Relaxed crystal structures

Na2MnGeS4 (I-4), relaxed in r2SCAN:
{"group": "I-4", "cell": {"a": 6.399, "c": 9.204}, "sites": [["Na", "2a", 0, 0, 0], ["Na", "2c", 0, 0.5, 0.25], ["Mn", "2b", 0, 0, 0.5], ["Ge", "2d", 0, 0.5, 0.75], ["S", "8g", 0.1876, 0.2723, 0.6225]]}

Cu2MnGeTe4 (I-4), relaxed in r2SCAN:
{"group": "I-4", "cell": {"a": 6.065, "c": 12.13}, "sites": [["Cu", "2a", 0, 0, 0], ["Cu", "2c", 0, 0.5, 0.25], ["Mn", "2b", 0, 0, 0.5], ["Ge", "2d", 0, 0.5, 0.75], ["Te", "8g", 0.2647, 0.2563, 0.6259]]}

Cu2MnSnSe4 (I-4), relaxed in r2SCAN:
{"group": "I-4", "cell": {"a": 5.739, "c": 11.506}, "sites": [["Cu", "2a", 0, 0, 0], ["Cu", "2c", 0, 0.5, 0.25], ["Mn", "2b", 0, 0, 0.5], ["Sn", "2d", 0, 0.5, 0.75], ["Se", "8g", 0.2715, 0.2465, 0.6224]]}

MnIn2SnP4 (I-4), relaxed in r2SCAN:
{"group": "I-4", "cell": {"a": 5.823, "c": 11.668}, "sites": [["In", "2a", 0, 0, 0], ["In", "2c", 0, 0.5, 0.25], ["Mn", "2b", 0, 0, 0.5], ["Sn", "2d", 0, 0.5, 0.75], ["P", "8g", 0.2388, 0.2449, 0.6216]]}

MnIn3P3Se (R3m), relaxed in r2SCAN:
{"group": "R3m", "cell": {"a": 4.17, "c": 40.87}, "sites": [["Mn", "3a", 0, 0, 0], ["In", "3a", 0, 0, 0.2466], ["In", "3a", 0, 0, 0.4967], ["In", "3a", 0, 0, 0.7465], ["P", "3a", 0, 0, 0.0592], ["Se", "3a", 0, 0, 0.3114], ["P", "3a", 0, 0, 0.5601], ["P", "3a", 0, 0, 0.8099]]}

La3MnP3Se (R3m), relaxed in r2SCAN:
{"group": "R3m", "cell": {"a": 4.257, "c": 41.584}, "sites": [["Mn", "3a", 0, 0, 0], ["Se", "3a", 0, 0, 0.0601], ["La", "3a", 0, 0, 0.7668], ["La", "3a", 0, 0, 0.1854], ["La", "3a", 0, 0, 0.6037], ["P", "3a", 0, 0, 0.4762], ["P", "3a", 0, 0, 0.8944], ["P", "3a", 0, 0, 0.3129]]}

La3MnAs3O (R3m), relaxed in r2SCAN:
{"group": "R3m", "cell": {"a": 4.249, "c": 37.983}, "sites": [["Mn", "3a", 0, 0, 0], ["O", "3a", 0, 0, 0.0508], ["La", "3a", 0, 0, 0.734], ["La", "3a", 0, 0, 0.1645], ["La", "3a", 0, 0, 0.5948], ["As", "3a", 0, 0, 0.4523], ["As", "3a", 0, 0, 0.882], ["As", "3a", 0, 0, 0.3132]]}
